Relaxed structures: In0.0625Ga0.9375As0.5625Sb0.4375/AlAs0.5625Sb0.4375 on InP(001)

Each layer is strained to the substrate's lattice, and an alloy is one quasirandom cell.

A superlattice of the two layers (Al24As30Ga22In2Sb18), relaxed in r2SCAN:
96
Lattice="8.3226 0 0 0 8.3226 0 0 0 35.2266" pbc="T T T"
In 8.31 0.002 0.745
Ga 8.248 4.153 0.743
Ga 4.17 0.105 0.789
Ga 4.228 4.055 0.774
As 2.17 0.042 2.242
As 6.15 0.03 2.248
As 6.235 4.131 2.221
Sb 2.079 4.138 2.261
Ga 6.148 6.256 3.585
Ga 6.239 2.063 3.673
Ga 2.189 6.36 3.661
Ga 2.081 1.98 3.759
As 4.177 2.044 5.091
As 8.306 2.014 5.108
As 4.183 6.289 5.088
Sb 8.314 6.287 5.111
Ga 4.164 4.163 6.375
Ga 0 4.041 6.496
Ga 4.177 0.013 6.562
Ga 8.308 0.099 6.676
As 2.116 0.043 8.024
As 6.206 0.043 8.014
Sb 2.132 4.136 8.002
Sb 6.194 4.134 8.006
Ga 2.103 6.338 9.449
Ga 6.221 6.36 9.422
Ga 6.123 1.976 9.534
Ga 2.208 2.003 9.556
Sb 8.308 2.089 10.988
Sb 8.303 6.234 10.982
As 4.184 2.009 11.059
Sb 4.181 6.298 11.052
Ga 4.254 4.05 12.451
Ga 4.165 0.096 12.642
Ga 8.201 4.159 12.566
In 0.01 0 12.785
Sb 2.111 4.141 13.968
As 6.183 4.13 14.018
As 2.228 0.039 14.187
As 6.105 0.027 14.167
Ga 6.107 6.216 15.446
Ga 6.196 2.102 15.531
Ga 2.225 6.275 15.495
Ga 2.123 2.07 15.585
As 8.318 2.101 16.899
Sb 8.319 6.228 16.899
As 4.168 2.113 17.002
As 4.171 6.208 16.998
Al 4.094 0.003 18.322
Al 0.07 0.12 18.34
Al 8.317 4.046 18.418
Al 4.168 4.154 18.424
As 2.08 0.033 19.769
As 2.073 4.129 19.782
As 6.254 4.119 19.839
Sb 6.246 0.021 19.854
Al 2.001 6.239 21.112
Al 2.09 2.085 21.21
Al 6.353 6.128 21.282
Al 6.231 2.173 21.377
As 0.059 2.095 22.657
As 4.099 2.1 22.688
As 0.077 6.222 22.663
Sb 4.117 6.227 22.705
Al 0.101 0.005 24.038
Al 0.117 4.151 24.061
Al 4.05 0.123 24.168
Al 4.033 4.042 24.194
As 2.032 0.036 25.6
Sb 6.28 0.042 25.603
As 2.03 4.121 25.611
Sb 6.277 4.12 25.613
Al 2.064 6.228 26.936
Al 1.973 2.092 27.054
Al 6.241 6.248 27.154
Al 6.38 2.074 27.275
Sb 4.108 2.084 28.642
Sb 4.082 6.227 28.648
As 0.086 2.101 28.666
Sb 0.065 6.227 28.66
Al 0.136 0.113 30.12
Al 4.004 0.001 30.238
Al 0.037 4.053 30.198
Al 4.132 4.148 30.279
Sb 6.271 0.023 31.601
As 6.263 4.113 31.594
As 2.025 0.033 31.719
As 2.062 4.124 31.659
Al 6.349 6.126 33.027
Al 1.974 6.207 33.023
Al 2.076 2.113 33.127
Al 6.236 2.171 33.136
As 4.166 2.089 34.522
As 8.31 2.185 34.482
As 8.314 6.131 34.483
Sb 4.169 6.234 34.525
